Relaxed point defects in Ca8Ta16O31 (Pm)

Each is one defect in a periodic cell, named by the atoms that it adds and removes. Nearby atoms may have rearranged, and its site needn't be the most stable one. Unless it was free, the lattice is the bulk crystal's, which may come from another functional.

One interstitial Ta atom (Ca16O62Ta33, charge +2, atomic moments summing to 0.7 μB), loosely relaxed in r2SCAN:
111
Lattice="10.0639 -5.8118 0.003 10.0639 5.8118 0.003 0.0038 0 11.945" pbc="T T T"
Ca 5.954 0.011 0.045
Ca 11.084 0.011 0.015
Ca 16.117 0.002 0.052
O 10.177 -4.326 1.572
O 12.59 -3.002 1.556
O 5.078 -1.498 1.648
O 10.097 -1.452 1.648
O 15.163 -1.495 1.645
O 12.635 -0.016 1.639
O 5.081 1.458 1.648
O 10.106 1.466 1.635
O 7.587 -2.936 1.729
O 2.564 -0.056 1.715
O 7.591 -0.034 1.656
O 17.662 -0.029 1.686
O 15.16 1.454 1.652
O 7.599 2.886 1.719
O 12.656 2.929 1.666
O 10.131 4.281 1.663
Ta 9.269 -0.011 2.946
Ta 14.301 -0.023 2.936
Ta 19.343 -0.028 2.924
Ta 11.806 -4.397 3.004
Ta 9.266 -2.916 3.014
Ta 14.301 -2.929 3.01
Ta 6.766 -1.473 3.001
Ta 11.793 -1.465 2.953
Ta 16.838 -1.471 3.003
Ta 4.241 -0.024 2.965
Ta 6.767 1.431 2.993
Ta 11.803 1.435 2.969
Ta 16.84 1.426 3.005
Ta 9.267 2.884 3.035
Ta 14.302 2.888 3.034
Ta 11.8 4.332 3.03
O 12.646 -0.031 4.235
O 10.111 -4.394 4.312
O 7.605 -2.928 4.307
O 12.621 -2.915 4.276
O 5.071 -1.44 4.338
O 10.117 -1.446 4.315
O 15.122 -1.449 4.318
O 2.587 -0.015 4.286
O 7.62 -0.018 4.261
O 17.706 -0.02 4.264
O 5.064 1.42 4.331
O 10.117 1.409 4.326
O 15.135 1.4 4.329
O 7.586 2.883 4.311
O 12.628 2.865 4.313
O 10.099 4.377 4.339
Ca 5.988 -2.906 5.91
Ca 11.045 -2.893 5.933
Ca 5.986 2.911 5.925
Ca 11.025 2.917 5.937
Ca 4.03 0.033 6.044
Ca 9.089 0.032 6.008
Ca 14.098 0.011 6.014
Ca 19.178 0.027 6.034
O 4.961 -1.436 7.598
O 10.016 -1.434 7.597
O 15.013 -1.444 7.632
O 12.516 0.033 7.636
O 7.47 0.064 7.613
O 4.943 1.52 7.633
O 10.008 1.547 7.614
O 15.017 1.501 7.606
O 10.028 -4.287 7.675
O 7.47 -2.877 7.659
O 12.482 -2.87 7.749
O 17.581 0.048 7.661
O 2.427 0.061 7.681
O 12.478 2.945 7.71
O 7.464 2.963 7.683
O 10.03 4.391 7.668
Ta 8.294 -1.39 8.905
Ta 5.803 0.044 8.908
Ta 15.877 0.037 8.908
Ta 10.84 0.064 8.892
Ta 8.302 1.5 8.947
Ta 8.309 -4.304 8.978
Ta 5.801 -2.869 8.96
Ta 10.824 -2.819 9.019
Ta 3.289 -1.418 8.951
Ta 13.334 -1.387 9.001
Ta 0.789 0.053 9.009
Ta 3.267 1.47 9.025
Ta 13.337 1.477 8.975
Ta 5.806 2.947 8.989
Ta 10.841 2.952 9.031
Ta 8.317 4.403 8.974
O 7.436 -2.84 10.229
O 9.96 -1.295 10.243
O 7.455 0.026 10.222
O 17.519 0.051 10.229
O 4.97 -1.4 10.29
O 15.048 -1.369 10.3
O 15.058 1.445 10.28
O 5 1.452 10.304
O 9.997 1.458 10.295
O 7.46 2.948 10.272
O 9.984 4.394 10.344
O 9.961 -4.244 10.399
O 12.502 -2.835 10.433
O 12.562 2.971 10.353
Ta 11.392 -3.928 11.863
Ca 14.369 -2.873 11.903
Ca 8.806 -2.438 11.895
Ca 14.321 2.813 11.915
Ca 8.996 2.884 11.907
Ca 11.725 4.651 11.886

One interstitial Ta atom (Ca16O62Ta33, charge +4, atomic moments summing to 0.7 μB), loosely relaxed in r2SCAN:
111
Lattice="10.0639 -5.8118 0.003 10.0639 5.8118 0.003 0.0038 0 11.945" pbc="T T T"
Ca 6.01 -0.042 0.031
Ca 11.178 0.014 0.009
Ca 15.926 0.104 0.062
O 10.151 -4.353 1.536
O 12.651 -2.987 1.511
O 2.479 0.115 1.504
O 5.087 -1.475 1.634
O 10.14 -1.455 1.632
O 17.667 0.014 1.647
O 5.114 1.482 1.626
O 10.137 1.457 1.647
O 10.045 4.33 1.648
O 7.611 -2.901 1.721
O 15.172 -1.451 1.656
O 7.614 -0.004 1.659
O 12.659 0.009 1.665
O 15.138 1.51 1.666
O 7.623 2.913 1.707
O 12.65 2.895 1.695
Ta 4.236 0.007 2.89
Ta 9.286 0.002 2.943
Ta 11.787 4.367 2.904
Ta 11.792 -4.361 2.968
Ta 9.272 -2.891 3.016
Ta 14.316 -2.899 2.995
Ta 6.772 -1.443 2.988
Ta 11.819 -1.439 2.954
Ta 16.845 -1.445 2.997
Ta 14.312 0.015 2.954
Ta 19.336 0.001 2.976
Ta 6.778 1.453 2.981
Ta 11.816 1.461 2.983
Ta 16.834 1.469 3.001
Ta 9.272 2.911 3.03
Ta 14.295 2.925 3.024
O 12.636 -2.909 4.249
O 2.581 0.001 4.188
O 7.631 0.005 4.248
O 12.66 -0.008 4.248
O 10.127 -4.363 4.317
O 7.61 -2.893 4.293
O 5.062 -1.4 4.296
O 10.141 -1.439 4.308
O 15.141 -1.437 4.31
O 17.691 0.012 4.275
O 5.054 1.431 4.293
O 10.125 1.431 4.316
O 15.141 1.445 4.328
O 7.594 2.909 4.293
O 12.614 2.947 4.26
O 10.133 4.401 4.313
Ca 6.019 -2.888 5.918
Ca 6.011 2.883 5.921
Ca 11.055 2.924 5.922
Ca 11.1 -2.902 5.959
Ca 4.023 0.006 6.01
Ca 9.134 -0.006 6.004
Ca 14.154 -0.01 6.019
Ca 19.213 0.019 6.054
O 5.001 -1.478 7.609
O 10.082 -1.519 7.631
O 15.076 -1.489 7.648
O 12.582 -0.054 7.644
O 7.538 -0.017 7.625
O 5.002 1.465 7.639
O 10.069 1.479 7.607
O 15.094 1.456 7.617
O 10.102 -4.351 7.731
O 7.533 -2.94 7.688
O 2.478 0.02 7.714
O 17.642 0.006 7.693
O 7.519 2.903 7.676
O 12.533 2.907 7.688
O 10.083 4.353 7.686
O 12.538 -2.935 7.794
Ta 8.363 -1.455 8.933
Ta 5.864 -0.012 8.904
Ta 10.905 -0.009 8.888
Ta 15.935 -0.004 8.926
Ta 8.365 1.433 8.934
Ta 13.394 1.429 8.949
Ta 8.364 -4.352 8.998
Ta 5.861 -2.914 8.98
Ta 3.341 -1.481 8.971
Ta 13.403 -1.444 9.021
Ta 5.875 2.889 8.985
Ta 10.902 2.886 9.019
Ta 8.371 4.327 8.966
Ta 10.9 -2.901 9.079
Ta 0.86 -0.012 9.064
Ta 3.337 1.418 9.053
O 7.519 -0.025 10.219
O 7.511 -2.901 10.259
O 5.015 -1.441 10.279
O 10.055 -1.37 10.294
O 15.123 -1.398 10.292
O 17.579 -0.001 10.313
O 5.083 1.403 10.303
O 10.075 1.37 10.272
O 15.073 1.435 10.288
O 7.534 2.879 10.266
O 12.592 2.868 10.258
O 10.007 4.295 10.34
O 10.104 -4.33 10.522
O 12.603 -2.906 10.531
Ta 11.831 -4.246 11.923
Ca 14.592 -2.855 11.899
Ca 8.937 -2.521 11.914
Ca 19.27 -0.119 11.907
Ca 9.109 2.63 11.905
Ca 14.116 2.955 11.908

One interstitial Ta atom (Ca16O62Ta33, charge -2, atomic moments summing to 0.6 μB), loosely relaxed in r2SCAN:
111
Lattice="10.0639 -5.8118 0.003 10.0639 5.8118 0.003 0.0038 0 11.945" pbc="T T T"
Ca 5.982 -0.047 0.031
Ca 16.033 0.074 0.009
Ca 11.059 0.181 0.035
O 10.106 -4.309 1.617
O 10.087 -1.431 1.638
O 15.12 1.516 1.648
O 10.109 4.366 1.638
O 7.588 -2.868 1.698
O 12.65 -2.855 1.703
O 5.057 -1.455 1.658
O 15.155 -1.422 1.668
O 2.565 -0.001 1.703
O 7.57 0.031 1.676
O 17.634 0.036 1.652
O 12.618 0.07 1.696
O 5.096 1.478 1.681
O 10.087 1.532 1.662
O 7.594 2.935 1.699
O 12.635 2.936 1.717
Ta 9.255 0.03 2.944
Ta 19.329 0.036 2.919
Ta 11.794 -4.325 2.967
Ta 9.258 -2.873 3.005
Ta 14.286 -2.871 3.029
Ta 6.755 -1.423 2.998
Ta 11.79 -1.414 2.971
Ta 16.826 -1.416 2.993
Ta 4.225 0.026 2.97
Ta 14.288 0.038 2.962
Ta 6.761 1.481 3.004
Ta 11.785 1.49 3.008
Ta 16.82 1.486 2.984
Ta 9.252 2.944 3.026
Ta 14.283 2.938 3.042
Ta 11.786 4.391 2.998
O 17.677 0.041 4.248
O 10.094 -4.355 4.3
O 7.583 -2.88 4.301
O 12.609 -2.868 4.294
O 5.06 -1.398 4.348
O 10.096 -1.401 4.315
O 15.128 -1.396 4.338
O 2.564 0.04 4.276
O 7.611 0.026 4.275
O 12.633 0.029 4.278
O 5.057 1.459 4.343
O 10.084 1.456 4.335
O 15.125 1.452 4.339
O 7.583 2.947 4.314
O 12.609 2.941 4.324
O 10.092 4.418 4.321
Ca 5.955 -2.891 5.922
Ca 11.013 -2.901 5.906
Ca 5.972 2.909 5.938
Ca 11.007 2.902 5.938
Ca 9.093 0.018 6.033
Ca 19.133 -0.044 5.997
Ca 4.022 0.043 6.073
Ca 14.086 -0.029 6.064
O 9.96 -4.418 7.5
O 9.985 -1.457 7.54
O 7.426 -2.903 7.636
O 4.957 -1.475 7.598
O 15.075 -1.512 7.582
O 2.445 0.013 7.646
O 7.48 -0.009 7.62
O 12.479 -0.034 7.635
O 17.517 -0.038 7.577
O 4.956 1.464 7.636
O 10.005 1.472 7.612
O 15.014 1.472 7.582
O 7.474 2.865 7.649
O 9.991 4.274 7.563
O 12.49 -2.948 7.686
O 12.479 2.883 7.668
Ta 8.261 -4.389 8.888
Ta 10.761 -2.961 8.869
Ta 8.288 -1.472 8.933
Ta 0.749 -0.031 8.854
Ta 5.802 -0.016 8.913
Ta 10.855 -0.014 8.929
Ta 15.862 -0.007 8.883
Ta 8.299 4.338 8.92
Ta 5.781 -2.914 8.971
Ta 3.243 -1.453 8.962
Ta 13.349 -1.517 9.026
Ta 8.31 1.432 8.954
Ta 13.313 1.427 8.958
Ta 5.826 2.886 8.973
Ta 10.841 2.891 8.998
Ta 3.196 1.447 9.141
O 9.9 -4.462 10.213
O 7.453 -2.932 10.241
O 7.464 -0.032 10.235
O 17.512 -0.007 10.202
O 4.965 -1.449 10.306
O 10.004 -1.432 10.347
O 15.173 -1.402 10.272
O 5.126 1.392 10.3
O 9.979 1.433 10.311
O 15.018 1.426 10.295
O 7.49 2.897 10.27
O 12.503 2.885 10.296
O 9.984 4.387 10.272
Ta 11.975 -2.506 11.039
O 2.754 1.587 11.264
Ca 9.008 -2.978 11.86
Ca 14.63 -2.896 11.907
Ca 1.195 0.063 11.852
Ca 14.104 2.915 11.887
Ca 9.092 2.986 11.878

One interstitial O atom (Ca16O63Ta32, charge -2), loosely relaxed in r2SCAN:
111
Lattice="10.0639 -5.8118 0.003 10.0639 5.8118 0.003 0.0038 0 11.945" pbc="T T T"
Ca 5.917 0 0.024
Ca 11.028 -0.001 0.032
Ca 16.043 0 0.033
O 10.111 -1.48 1.635
O 15.139 -1.484 1.648
O 10.111 1.479 1.635
O 15.139 1.482 1.648
O 10.124 4.335 1.65
O 10.124 -4.336 1.651
O 7.618 -2.907 1.704
O 12.658 -2.911 1.717
O 5.074 -1.477 1.669
O 2.563 0 1.72
O 7.576 -0.001 1.669
O 12.628 0 1.658
O 17.65 0 1.663
O 5.074 1.476 1.669
O 7.618 2.906 1.703
O 12.658 2.91 1.717
Ta 9.266 0 2.939
Ta 19.342 0 2.937
Ta 11.801 -4.362 2.999
Ta 9.272 -2.907 3.023
Ta 14.301 -2.906 3.042
Ta 6.772 -1.452 2.992
Ta 11.802 -1.455 2.985
Ta 16.838 -1.453 2.99
Ta 4.235 0 2.977
Ta 14.301 -0.001 2.95
Ta 6.772 1.451 2.992
Ta 11.802 1.454 2.985
Ta 16.838 1.452 2.99
Ta 9.272 2.907 3.023
Ta 14.301 2.906 3.041
Ta 11.801 4.361 2.998
O 10.109 -4.382 4.328
O 7.595 -2.907 4.307
O 12.625 -2.898 4.316
O 5.079 -1.43 4.35
O 10.109 -1.423 4.327
O 15.141 -1.422 4.34
O 2.583 -0.001 4.296
O 7.626 0 4.271
O 12.648 0 4.269
O 17.693 0 4.264
O 5.079 1.429 4.35
O 10.109 1.423 4.327
O 15.14 1.422 4.34
O 7.595 2.906 4.307
O 12.625 2.898 4.315
O 10.109 4.381 4.327
Ca 5.991 -2.904 5.936
Ca 5.991 2.903 5.937
Ca 11.044 -2.893 5.959
Ca 9.119 0 6.031
Ca 14.116 -0.001 6.045
Ca 11.044 2.892 5.959
Ca 4.06 0 6.086
Ca 19.19 0 6.054
O 9.993 -4.223 7.549
O 9.992 4.222 7.549
O 4.993 -1.473 7.634
O 10.041 -1.474 7.612
O 15.026 -1.485 7.614
O 7.524 -0.001 7.626
O 12.526 -0.001 7.64
O 17.523 -0.001 7.605
O 4.992 1.47 7.634
O 10.042 1.471 7.612
O 15.026 1.482 7.614
O 7.473 -2.892 7.656
O 12.517 -2.933 7.734
O 2.496 0 7.685
O 7.472 2.89 7.657
O 12.517 2.931 7.734
Ta 0.734 0 8.796
Ta 8.307 -4.358 8.928
Ta 5.861 -0.001 8.923
Ta 10.87 -0.002 8.927
Ta 15.869 -0.001 8.917
Ta 8.307 4.357 8.927
Ta 5.835 -2.909 8.991
Ta 10.857 -2.925 9.014
Ta 8.336 -1.453 8.958
Ta 13.343 -1.462 8.994
Ta 8.336 1.452 8.958
Ta 13.342 1.46 8.994
Ta 5.834 2.907 8.991
Ta 10.858 2.925 9.014
Ta 3.302 -1.38 9.104
Ta 3.3 1.379 9.106
O 7.496 0 10.244
O 17.52 -0.001 10.222
O 9.976 -4.409 10.269
O 7.508 -2.917 10.27
O 12.523 -2.894 10.35
O 5.119 -1.48 10.31
O 10.014 -1.425 10.326
O 15.05 -1.428 10.318
O 10.014 1.424 10.326
O 15.049 1.428 10.318
O 5.117 1.479 10.311
O 7.508 2.915 10.27
O 12.524 2.894 10.348
O 9.976 4.409 10.268
O 3.158 -0.005 10.784
Ca 1.208 0.001 11.762
Ca 9.112 -2.965 11.877
Ca 14.15 -2.964 11.904
Ca 9.112 2.965 11.877
Ca 14.149 2.968 11.903

Ca in place of one Ta atom (Ca17O62Ta31, charge +1, atomic moments summing to 1.4 μB), loosely relaxed in r2SCAN:
110
Lattice="10.0639 -5.8118 0.003 10.0639 5.8118 0.003 0.0038 0 11.945" pbc="T T T"
Ca 0.954 0.004 0.064
Ca 5.988 0.001 0.055
Ca 11.017 -0.009 0.067
Ca 16.052 -0.007 0.058
O 10.104 -4.333 1.632
O 5.075 -1.482 1.636
O 10.104 -1.483 1.632
O 15.143 -1.487 1.65
O 2.563 0 1.644
O 12.627 -0.004 1.647
O 5.079 1.483 1.647
O 10.106 1.475 1.641
O 15.139 1.478 1.639
O 10.106 4.333 1.641
O 7.615 -2.908 1.702
O 12.651 -2.908 1.702
O 7.59 0.002 1.668
O 17.654 -0.005 1.671
O 7.619 2.904 1.717
O 12.646 2.904 1.699
Ta 4.234 0 2.939
Ta 9.264 -0.004 2.945
Ta 14.298 -0.004 2.942
Ta 19.328 0 2.948
Ta 11.8 -4.359 2.979
Ta 9.266 -2.908 3.023
Ta 14.301 -2.908 3.038
Ta 6.768 -1.455 2.982
Ta 11.8 -1.456 2.979
Ta 16.831 -1.457 3
Ta 6.767 1.453 2.997
Ta 11.8 1.451 2.98
Ta 16.832 1.451 2.985
Ta 9.261 2.904 3.038
Ta 14.296 2.904 3.024
Ta 11.8 4.357 2.98
O 2.577 -0.001 4.249
O 10.107 -4.385 4.328
O 7.595 -2.907 4.3
O 12.621 -2.907 4.302
O 5.073 -1.431 4.323
O 10.108 -1.43 4.328
O 15.136 -1.429 4.339
O 7.615 -0.008 4.268
O 12.641 -0.002 4.252
O 17.679 0.004 4.271
O 5.072 1.425 4.336
O 10.107 1.418 4.331
O 15.137 1.428 4.326
O 7.582 2.904 4.323
O 12.623 2.904 4.301
O 10.107 4.39 4.332
Ca 6.012 -2.908 5.906
Ca 11.047 -2.908 5.924
Ca 11.022 2.904 5.908
Ca 4.046 -0.028 5.992
Ca 9.093 -0.003 6.01
Ca 14.111 0.023 5.995
Ca 19.157 -0.001 6.012
Ca 5.998 2.903 6.001
O 10.023 -4.324 7.625
O 4.985 -1.502 7.607
O 10.024 -1.493 7.625
O 14.97 -1.363 7.623
O 2.446 -0.028 7.605
O 12.511 0.023 7.609
O 4.906 1.357 7.621
O 10.053 1.478 7.619
O 15.049 1.497 7.61
O 10.052 4.329 7.62
O 7.493 -2.909 7.685
O 12.526 -2.909 7.714
O 7.501 0.017 7.66
O 17.566 -0.022 7.664
O 7.607 2.903 7.682
O 12.507 2.904 7.658
Ta 3.291 -1.471 8.941
Ta 5.786 -0.051 8.909
Ta 0.804 0.003 8.898
Ta 10.868 -0.007 8.901
Ta 15.85 0.047 8.912
Ta 13.355 1.467 8.943
Ta 8.331 -4.371 8.962
Ta 5.836 -2.908 8.988
Ta 10.884 -2.908 9.013
Ta 8.331 -1.444 8.961
Ta 13.321 -1.348 8.972
Ta 3.257 1.342 8.97
Ta 8.402 1.464 8.957
Ta 10.901 2.904 9.011
Ta 8.401 4.342 8.957
Ca 5.833 2.904 9.105
O 12.61 -2.908 10.244
O 7.455 0.023 10.214
O 17.518 -0.028 10.217
O 10.035 -4.392 10.305
O 7.507 -2.908 10.27
O 4.975 -1.451 10.281
O 10.036 -1.423 10.305
O 14.893 -1.285 10.33
O 4.831 1.28 10.326
O 10.066 1.404 10.298
O 15.039 1.447 10.284
O 7.679 2.902 10.285
O 12.563 2.903 10.285
O 10.064 4.404 10.298
Ca 9.09 -2.908 11.903
Ca 14.144 -2.908 11.928
Ca 9.151 2.904 11.934
Ca 14.151 2.904 11.92

Ca in place of one Ta atom (Ca17O62Ta31, charge -1), loosely relaxed in r2SCAN:
110
Lattice="10.0639 -5.8118 0.003 10.0639 5.8118 0.003 0.0038 0 11.945" pbc="T T T"
Ca 0.967 0.005 0.041
Ca 5.981 -0.002 0.032
Ca 11.03 -0.011 0.046
Ca 16.046 -0.002 0.035
O 10.104 -4.336 1.638
O 5.074 -1.48 1.646
O 10.104 -1.481 1.638
O 10.107 1.472 1.647
O 15.138 1.476 1.648
O 10.107 4.336 1.647
O 7.615 -2.908 1.706
O 12.652 -2.908 1.707
O 15.141 -1.485 1.658
O 2.562 -0.001 1.654
O 7.586 0.002 1.676
O 12.625 -0.002 1.657
O 17.649 -0.005 1.68
O 5.078 1.482 1.655
O 7.619 2.904 1.721
O 12.646 2.904 1.705
Ta 4.235 0.002 2.949
Ta 11.799 -4.36 2.984
Ta 9.265 -2.908 3.026
Ta 14.301 -2.907 3.041
Ta 6.767 -1.455 2.988
Ta 11.799 -1.454 2.985
Ta 16.829 -1.458 3.006
Ta 9.264 -0.003 2.951
Ta 14.299 -0.005 2.952
Ta 19.327 -0.001 2.954
Ta 6.766 1.455 3.003
Ta 11.799 1.451 2.987
Ta 16.831 1.452 2.991
Ta 9.26 2.904 3.039
Ta 14.297 2.904 3.03
Ta 11.799 4.358 2.986
O 10.106 -4.385 4.332
O 7.593 -2.907 4.304
O 12.616 -2.907 4.306
O 5.073 -1.432 4.326
O 10.106 -1.43 4.331
O 15.135 -1.43 4.343
O 2.578 -0.001 4.257
O 7.617 -0.007 4.274
O 12.642 -0.002 4.261
O 17.681 0.004 4.278
O 5.071 1.428 4.34
O 10.106 1.422 4.335
O 15.137 1.429 4.33
O 7.579 2.905 4.326
O 12.62 2.905 4.306
O 10.107 4.387 4.334
Ca 6.007 -2.908 5.934
Ca 11.037 -2.909 5.945
Ca 11.019 2.904 5.936
Ca 4.052 -0.03 6.025
Ca 9.098 0.005 6.042
Ca 14.115 0.024 6.03
Ca 19.163 -0.011 6.044
Ca 6.001 2.903 6.061
O 10.03 -4.325 7.621
O 4.983 -1.506 7.596
O 10.03 -1.494 7.62
O 14.975 -1.367 7.616
O 2.446 -0.027 7.601
O 7.513 -0.014 7.648
O 12.511 0.021 7.611
O 17.579 0.01 7.65
O 4.906 1.363 7.614
O 10.061 1.478 7.61
O 15.048 1.501 7.599
O 10.061 4.331 7.612
O 7.491 -2.908 7.683
O 12.507 -2.91 7.701
O 7.615 2.902 7.672
O 12.509 2.905 7.665
Ta 0.812 -0.005 8.908
Ta 5.812 -0.029 8.919
Ta 10.87 0.001 8.909
Ta 15.881 0.026 8.923
Ta 8.331 -4.367 8.968
Ta 5.833 -2.908 8.994
Ta 10.879 -2.909 9.021
Ta 3.293 -1.461 8.951
Ta 8.332 -1.45 8.968
Ta 13.336 -1.389 8.975
Ta 3.267 1.376 8.974
Ta 8.367 1.451 8.964
Ta 13.358 1.461 8.953
Ta 10.888 2.904 9.015
Ta 8.364 4.357 8.964
Ca 5.836 2.905 9.114
O 7.482 -0.012 10.246
O 10.035 -4.394 10.322
O 7.501 -2.908 10.286
O 12.563 -2.908 10.28
O 4.977 -1.452 10.306
O 10.038 -1.422 10.322
O 14.915 -1.282 10.343
O 17.548 0.008 10.252
O 4.849 1.278 10.339
O 10.072 1.404 10.318
O 15.04 1.449 10.309
O 7.673 2.902 10.298
O 12.559 2.905 10.293
O 10.07 4.405 10.319
Ca 9.089 -2.908 11.887
Ca 14.137 -2.908 11.897
Ca 9.156 2.904 11.908
Ca 14.151 2.905 11.904

Ca in place of one Ta atom (Ca17O62Ta31, charge -3), loosely relaxed in r2SCAN:
110
Lattice="10.0639 -5.8118 0.003 10.0639 5.8118 0.003 0.0038 0 11.945" pbc="T T T"
Ca 0.987 0.001 0.011
Ca 5.975 0.01 0.008
Ca 11.05 -0.005 0.015
Ca 16.039 -0.014 0.011
O 10.107 -4.338 1.638
O 5.076 -1.48 1.649
O 10.107 -1.479 1.638
O 7.618 -2.908 1.705
O 12.656 -2.908 1.704
O 15.145 -1.482 1.663
O 2.563 -0.003 1.658
O 7.588 0.002 1.678
O 12.627 0 1.662
O 17.652 -0.005 1.681
O 5.082 1.478 1.66
O 10.112 1.47 1.653
O 15.14 1.476 1.652
O 7.622 2.904 1.722
O 12.648 2.904 1.707
O 10.112 4.338 1.652
Ta 11.802 -4.359 2.982
Ta 9.268 -2.908 3.024
Ta 14.303 -2.907 3.033
Ta 6.77 -1.454 2.988
Ta 11.802 -1.455 2.982
Ta 16.832 -1.458 3.004
Ta 4.239 0.002 2.95
Ta 9.268 -0.002 2.952
Ta 14.302 -0.004 2.953
Ta 19.332 -0.001 2.955
Ta 6.768 1.455 3.001
Ta 11.802 1.45 2.989
Ta 16.833 1.451 2.991
Ta 9.265 2.904 3.036
Ta 14.3 2.904 3.029
Ta 11.801 4.358 2.988
O 10.108 -4.384 4.329
O 7.592 -2.907 4.304
O 12.617 -2.907 4.303
O 5.077 -1.433 4.325
O 10.108 -1.431 4.329
O 15.137 -1.432 4.333
O 2.581 0.001 4.257
O 7.622 -0.007 4.275
O 12.645 -0.004 4.261
O 17.686 0.004 4.279
O 5.073 1.429 4.33
O 10.11 1.424 4.333
O 15.141 1.43 4.329
O 7.583 2.904 4.319
O 12.622 2.905 4.308
O 10.11 4.385 4.333
Ca 5.996 -2.908 5.952
Ca 11.028 -2.908 5.959
Ca 11.025 2.904 5.96
Ca 4.054 -0.024 6.051
Ca 9.105 0.017 6.066
Ca 14.118 0.019 6.055
Ca 19.169 -0.021 6.069
Ca 5.997 2.902 6.079
O 10.029 -4.323 7.61
O 4.976 -1.51 7.58
O 10.028 -1.495 7.609
O 14.993 -1.386 7.567
O 2.441 -0.034 7.591
O 7.515 -0.03 7.637
O 12.505 0.029 7.598
O 17.58 0.025 7.639
O 4.927 1.382 7.565
O 10.062 1.482 7.599
O 15.041 1.504 7.584
O 7.616 2.903 7.638
O 10.062 4.326 7.6
O 7.483 -2.908 7.675
O 12.477 -2.91 7.69
O 12.51 2.904 7.678
Ta 0.821 -0.014 8.916
Ta 5.82 -0.014 8.919
Ta 10.881 0.01 8.918
Ta 15.885 0.01 8.923
Ta 8.327 -4.362 8.966
Ta 5.821 -2.908 8.996
Ta 10.866 -2.908 9.023
Ta 3.288 -1.45 8.961
Ta 8.328 -1.455 8.966
Ta 13.341 -1.437 8.977
Ta 3.273 1.428 8.976
Ta 8.339 1.448 8.967
Ta 13.352 1.448 8.964
Ta 10.875 2.904 9.022
Ta 8.338 4.36 8.967
Ca 5.819 2.904 9.074
O 10.022 -4.398 10.33
O 7.494 -2.908 10.292
O 12.501 -2.908 10.31
O 4.978 -1.455 10.327
O 10.023 -1.417 10.33
O 7.487 -0.03 10.255
O 17.551 0.026 10.258
O 10.065 1.41 10.349
O 15.041 1.451 10.329
O 7.645 2.904 10.333
O 12.549 2.904 10.302
O 10.065 4.399 10.348
O 14.941 -1.292 10.389
O 4.876 1.288 10.387
Ca 14.158 -2.908 11.84
Ca 9.092 -2.907 11.869
Ca 9.15 2.905 11.886
Ca 14.147 2.905 11.887

Ca in place of one Ta atom (Ca17O62Ta31, charge -2, atomic moments summing to 0.6 μB), loosely relaxed in r2SCAN:
110
Lattice="10.0639 -5.8118 0.003 10.0639 5.8118 0.003 0.0038 0 11.945" pbc="T T T"
Ca 0.974 0.002 0.027
Ca 5.979 0.005 0.018
Ca 11.038 -0.006 0.03
Ca 16.043 -0.01 0.022
O 10.106 -4.337 1.637
O 5.076 -1.48 1.647
O 10.106 -1.48 1.637
O 10.109 4.337 1.65
O 7.617 -2.908 1.705
O 12.654 -2.908 1.705
O 15.144 -1.483 1.661
O 2.562 -0.002 1.655
O 7.587 0.002 1.677
O 12.626 -0.001 1.658
O 17.651 -0.005 1.681
O 5.081 1.479 1.658
O 10.109 1.471 1.65
O 15.14 1.476 1.65
O 7.62 2.904 1.722
O 12.647 2.904 1.705
Ta 4.237 0 2.949
Ta 11.801 -4.36 2.983
Ta 9.267 -2.908 3.025
Ta 14.303 -2.908 3.038
Ta 6.769 -1.454 2.988
Ta 11.801 -1.455 2.983
Ta 16.831 -1.458 3.005
Ta 9.266 -0.003 2.952
Ta 14.3 -0.004 2.952
Ta 19.33 -0.001 2.955
Ta 6.767 1.454 3.002
Ta 11.8 1.451 2.987
Ta 16.833 1.451 2.991
Ta 9.262 2.904 3.038
Ta 14.298 2.904 3.029
Ta 11.8 4.358 2.987
O 10.108 -4.384 4.331
O 7.593 -2.907 4.304
O 12.618 -2.907 4.305
O 5.076 -1.433 4.325
O 10.108 -1.431 4.331
O 15.137 -1.431 4.338
O 2.579 0 4.258
O 7.62 -0.007 4.275
O 12.644 -0.003 4.261
O 17.684 0.004 4.278
O 5.073 1.428 4.335
O 10.109 1.423 4.334
O 15.14 1.43 4.329
O 7.581 2.904 4.322
O 12.621 2.905 4.308
O 10.109 4.385 4.334
Ca 6.002 -2.908 5.944
Ca 11.019 2.904 5.949
Ca 11.036 -2.908 5.951
Ca 4.053 -0.03 6.037
Ca 14.117 0.026 6.041
Ca 9.101 0.012 6.054
Ca 19.165 -0.016 6.057
Ca 5.998 2.903 6.067
O 10.033 -4.323 7.615
O 4.981 -1.506 7.587
O 10.032 -1.494 7.615
O 14.974 -1.377 7.591
O 2.442 -0.03 7.6
O 7.516 -0.027 7.64
O 12.507 0.026 7.606
O 17.58 0.023 7.643
O 4.91 1.371 7.589
O 10.057 1.481 7.605
O 15.045 1.501 7.591
O 7.615 2.903 7.648
O 10.057 4.327 7.605
O 7.486 -2.908 7.681
O 12.5 -2.91 7.699
O 12.508 2.904 7.672
Ta 0.81 -0.013 8.911
Ta 5.825 -0.018 8.923
Ta 10.871 0.009 8.913
Ta 15.889 0.013 8.926
Ta 8.331 -4.362 8.968
Ta 5.824 -2.907 8.996
Ta 10.873 -2.908 9.02
Ta 3.294 -1.457 8.954
Ta 8.331 -1.453 8.968
Ta 13.337 -1.396 8.974
Ta 3.273 1.388 8.972
Ta 8.34 1.445 8.967
Ta 13.358 1.456 8.957
Ta 10.877 2.904 9.019
Ta 8.339 4.363 8.967
Ca 5.839 2.905 9.085
O 10.032 -4.393 10.325
O 7.497 -2.907 10.289
O 12.546 -2.908 10.287
O 4.977 -1.451 10.32
O 10.034 -1.422 10.325
O 7.489 -0.027 10.256
O 17.552 0.024 10.259
O 10.065 1.408 10.334
O 15.041 1.448 10.322
O 7.655 2.903 10.321
O 12.554 2.905 10.296
O 10.064 4.401 10.335
O 14.918 -1.292 10.369
O 4.854 1.288 10.365
Ca 9.09 -2.907 11.878
Ca 14.153 -2.908 11.874
Ca 9.15 2.904 11.896
Ca 14.151 2.904 11.895
